Relaxed point defects in Rb4SiS4 (P42/nmc)

Each is one defect in a periodic cell, named by the atoms that it adds and removes. Nearby atoms may have rearranged, and its site needn't be the most stable one. Unless it was free, the lattice is the bulk crystal's, which may come from another functional.

Rb in place of one S atom (Rb25S23Si6, charge -1), loosely relaxed in r2SCAN+rVV10:
54
Lattice="0 9.0065 6.8683 9.0065 0 6.8683 9.0065 9.0065 -6.8683" pbc="T T T"
S 8.452 11.347 -2.883
Rb 11.151 9.367 -2.767
Rb 4.546 7.221 -0.777
Rb 8.6 15.592 -0.792
Rb 8.646 6.778 -0.681
S 15.694 9.412 -0.627
S 6.742 4.055 -0.49
S 6.723 9.544 -0.486
S 11.147 8.618 0.478
Rb 13.232 11.165 0.715
Rb 9.179 11.296 0.677
S 11.246 13.813 0.692
Rb 3.948 4.188 0.97
Si 11.219 6.866 1.691
Si 11.166 15.712 1.654
Rb 15.774 8.814 2.692
Rb 15.686 13.808 2.723
S 13.015 15.977 2.739
S 13.014 6.917 2.848
Rb 6.745 8.795 2.77
Rb 6.652 13.859 2.777
Rb 6.851 4.863 2.872
S 4.071 6.82 2.872
S 9.461 6.819 2.905
S 9.445 15.788 2.921
S 4.951 2.324 3.905
Rb 11.282 4.21 3.947
S 8.535 11.46 3.883
S 8.536 2.307 3.992
Rb 2.233 9.29 4.046
S 13.888 11.235 3.978
S 4.973 11.254 4.07
Rb 11.29 13.325 4.138
Rb 2.172 4.345 4.246
Rb 11.048 9.359 4.223
Si 6.72 2.253 5.131
Si 6.811 11.289 5.158
Si 15.672 11.307 5.164
Rb 4.733 6.606 6.096
Rb 13.659 15.848 6.061
S 7.05 9.409 6.196
Rb 8.86 6.612 6.255
S 15.609 13.103 6.339
S 6.709 3.985 6.394
S 1.985 8.251 7.094
S 11.246 14.082 7.388
Rb 9.207 2.076 7.518
S 11.15 8.932 7.574
Rb 9.222 11.469 7.614
Rb 13.242 11.378 7.668
Rb 4.444 9.951 7.831
Si 11.238 6.88 8.419
Rb 7.024 8.755 9.647
S 9.457 6.708 9.737

Rb in place of one S atom (Rb25S23Si6, charge +2, atomic moments summing to 0.5 μB), loosely relaxed in r2SCAN+rVV10:
54
Lattice="0 9.0065 6.8683 9.0065 0 6.8683 9.0065 9.0065 -6.8683" pbc="T T T"
S 8.515 11.36 -2.984
Rb 11.055 9.23 -2.491
Si 6.855 11.304 -1.651
Rb 4.662 7.972 -0.94
Rb 3.613 4.733 -0.763
Rb 8.758 15.679 -0.711
Rb 8.639 6.666 -0.603
S 15.837 9.417 -0.423
S 6.565 3.932 -0.301
S 7.16 9.663 -0.33
S 11.401 13.976 0.625
S 11.239 8.612 0.741
Rb 13.314 11.203 0.815
Rb 9.347 11.52 0.88
Rb 4.428 1.558 1.109
Si 11.254 15.803 1.729
Si 11.204 6.768 1.781
S 4.037 6.52 2.385
Rb 6.663 13.839 2.741
Rb 15.814 8.715 2.758
Rb 6.731 8.761 2.807
Rb 15.544 13.729 2.775
Rb 6.689 4.692 2.902
S 9.372 6.639 2.892
S 9.474 15.734 2.912
S 13.035 16 2.895
S 12.872 6.632 3.128
Rb 11.013 3.848 3.353
S 8.474 2.142 3.986
S 8.389 11.444 4.034
Rb 2.217 9.116 4.107
Rb 10.938 9.349 4.062
S 4.811 11.273 4.105
Rb 11.361 13.286 4.11
S 4.899 2.171 4.204
S 13.97 11.023 4.205
Rb 2.281 4.266 4.271
Si 6.635 11.26 5.235
Si 6.751 2.183 5.258
Rb 8.709 6.74 6.134
Rb 4.798 6.682 6.175
Rb 13.732 15.914 6.163
S 6.796 9.382 6.261
S 15.757 13.157 6.28
S 6.846 3.989 6.406
S 2.147 8.463 7.27
S 11.295 14.103 7.296
S 11.072 8.89 7.531
Rb 9.168 11.42 7.476
Rb 9.304 2.176 7.591
Rb 13.349 11.439 7.598
Si 11.167 6.962 8.398
S 9.475 6.478 9.557
Rb 6.913 8.619 9.726

Si in place of one S atom (Rb24S23Si7, charge -2), relaxed in r2SCAN+rVV10:
54
Lattice="0 9.0065 6.8683 9.0065 0 6.8683 9.0065 9.0065 -6.8683" pbc="T T T"
S 8.531 11.232 -2.854
Rb 11.252 9.314 -2.849
Rb 8.711 6.789 -0.677
Rb 8.735 15.762 -0.66
S 6.902 4.04 -0.591
Rb 4.731 6.72 -0.632
S 15.694 9.434 -0.534
S 6.704 9.481 -0.519
S 11.255 8.542 0.447
Rb 4.323 2.116 0.598
Si 2.271 4.785 0.564
Rb 9.279 11.224 0.639
S 11.229 13.931 0.582
Rb 13.197 11.23 0.725
Si 2.247 6.708 1.739
Si 11.257 6.77 1.655
Si 11.264 15.723 1.737
Rb 6.487 4.759 2.681
Rb 15.991 13.779 2.684
S 9.462 6.75 2.81
S 13.05 6.787 2.825
Rb 6.75 8.722 2.766
Rb 15.755 8.751 2.76
Rb 6.779 13.805 2.755
S 13.064 15.716 2.9
S 9.485 15.757 2.943
S 4.038 6.949 3.093
S 5.07 11.291 3.945
S 8.617 11.25 3.871
S 4.904 2.184 3.963
S 8.436 2.295 3.964
S 13.976 11.287 3.96
Rb 11.248 4.193 4.057
Rb 2.256 4.305 4.089
Rb 2.248 9.386 4.099
Rb 11.263 13.217 4.124
Rb 11.242 9.162 4.284
Si 6.864 11.265 5.107
Si 6.671 2.229 5.153
Si 15.742 11.263 5.167
Rb 13.784 15.757 6.128
Rb 8.767 6.665 6.208
Rb 4.794 6.77 6.228
S 6.61 3.993 6.349
S 6.899 9.472 6.27
S 15.757 13.047 6.354
S 11.28 13.999 7.33
S 2.25 8.483 7.418
Rb 9.208 2.139 7.512
S 11.254 8.686 7.552
Rb 9.288 11.299 7.648
Rb 13.251 11.275 7.606
Rb 6.768 8.754 9.567
S 9.457 6.948 9.948

Si in place of one S atom (Rb24S23Si7, charge -1, atomic moments summing to 0.4 μB), relaxed in r2SCAN+rVV10:
54
Lattice="0 9.0065 6.8683 9.0065 0 6.8683 9.0065 9.0065 -6.8683" pbc="T T T"
S 8.524 11.237 -2.878
Rb 11.265 9.313 -2.814
Rb 4.7 6.776 -0.664
Rb 8.72 6.769 -0.69
Rb 8.735 15.744 -0.682
S 6.791 4.035 -0.553
S 15.714 9.441 -0.551
S 6.717 9.47 -0.526
S 11.252 8.547 0.484
Si 2.265 4.776 0.6
S 11.244 13.939 0.572
Rb 4.314 2.09 0.65
Rb 9.269 11.234 0.66
Rb 13.227 11.244 0.702
Si 11.255 6.773 1.682
Si 11.261 15.736 1.721
Si 2.249 6.766 1.755
Rb 6.649 4.77 2.729
Rb 6.767 8.742 2.746
Rb 15.745 8.743 2.748
Rb 6.762 13.792 2.75
Rb 15.855 13.773 2.733
S 9.465 6.755 2.853
S 13.041 6.778 2.862
S 13.056 15.749 2.89
S 9.481 15.774 2.917
S 4.057 6.87 2.991
S 8.582 11.277 3.922
S 4.943 2.246 3.973
S 8.491 2.264 3.966
Rb 11.261 4.179 4.005
S 5.027 11.258 3.953
S 13.967 11.268 3.966
Rb 2.242 4.285 4.146
Rb 2.251 9.335 4.114
Rb 11.264 13.239 4.122
Rb 11.242 9.221 4.223
Si 6.811 11.262 5.126
Si 6.72 2.242 5.154
Si 15.744 11.253 5.158
Rb 13.774 15.759 6.145
Rb 4.793 6.743 6.197
Rb 8.808 6.729 6.192
S 6.861 9.459 6.284
S 15.756 13.04 6.341
S 6.718 4.01 6.359
S 2.255 8.484 7.376
S 11.269 13.999 7.36
S 11.248 8.682 7.535
Rb 9.217 2.102 7.551
Rb 9.268 11.312 7.603
Rb 13.255 11.284 7.587
Rb 6.757 8.76 9.587
S 9.442 6.867 9.852

One Si vacancy (Rb32S32Si7), relaxed in r2SCAN+rVV10:
71
Lattice="0 0 13.7367 -9.0065 -9.0065 -20.605 9.0065 -9.0065 20.605" pbc="T T T"
S -6.86 -9.6 -13.214
S -5.091 -11.344 -10.789
Rb -6.796 -8.783 -9.643
Rb -4.3 -11.315 -7.466
S -6.853 -9.538 -6.35
Rb -4.701 -6.907 -6.159
Rb -2.253 -4.18 -4.489
Rb -2.253 -13.192 -4.003
S -5.058 -11.287 -3.981
Rb -2.253 -9.173 -3.457
Rb -6.785 -8.804 -2.695
S -3.956 -6.412 -2.715
S -2.253 -5.713 -1.741
Rb -4.387 -11.602 -0.65
S -2.253 -14.105 -0.392
S -2.253 -9.384 -0.3
Rb -4.444 -7.316 0.517
Rb -0.062 -7.316 0.517
Rb 0.274 -15.808 0.725
Rb -2.253 -13.228 2.767
Rb -2.253 -4.356 2.824
S 0.585 -11.344 2.947
Rb -2.253 -9.59 2.851
S 0.376 -2.252 2.949
S -4.025 -6.939 3.881
S -0.481 -6.939 3.881
S -0.468 -15.747 4.015
Si -2.253 -6.925 5.08
Si -2.253 -15.756 5.21
S -2.253 -5.082 6.186
Rb -0.327 -2.286 6.188
Rb -0.206 -11.315 6.27
S -2.253 -13.986 6.419
S -2.253 -8.636 6.374
S 2.348 -9.538 7.387
S 2.439 -13.124 7.458
S 2.047 -4.175 7.509
Rb 0.301 -15.762 7.6
Rb 0.195 -6.907 7.577
Si 2.353 -11.309 8.602
Si 2.137 -2.342 8.632
S 0.552 -11.287 9.756
S 4.125 -11.259 9.818
S 0.366 -2.263 9.837
S -0.463 -15.734 10.884
Rb 2.369 -13.829 10.988
Rb 2.28 -8.804 11.042
S -0.55 -6.412 11.022
Rb 2.284 -4.768 11.064
Rb -0.299 -2.279 13.014
Rb -0.119 -11.602 13.087
Rb 4.828 -11.293 13.056
S 2.354 -9.6 14.26
S 2.062 -4.117 14.326
S 2.454 -13.182 14.377
Rb 4.199 -6.756 14.469
Si 2.364 -11.349 15.501
Si 2.148 -2.302 15.471
Rb 6.754 -9.207 16.489
S 4.135 -11.269 16.705
Rb 2.29 -8.783 17.83
S 4.964 -6.727 17.752
Rb 2.217 -13.774 17.932
Rb 2.132 -4.823 17.857
Si 6.754 -6.799 18.937
Rb 4.8 -11.285 19.882
S 6.754 -8.628 20.054
Rb 4.227 -6.801 21.33
Rb 6.754 -9.211 23.36
S 4.969 -6.74 24.621
S 6.754 -8.54 26.984
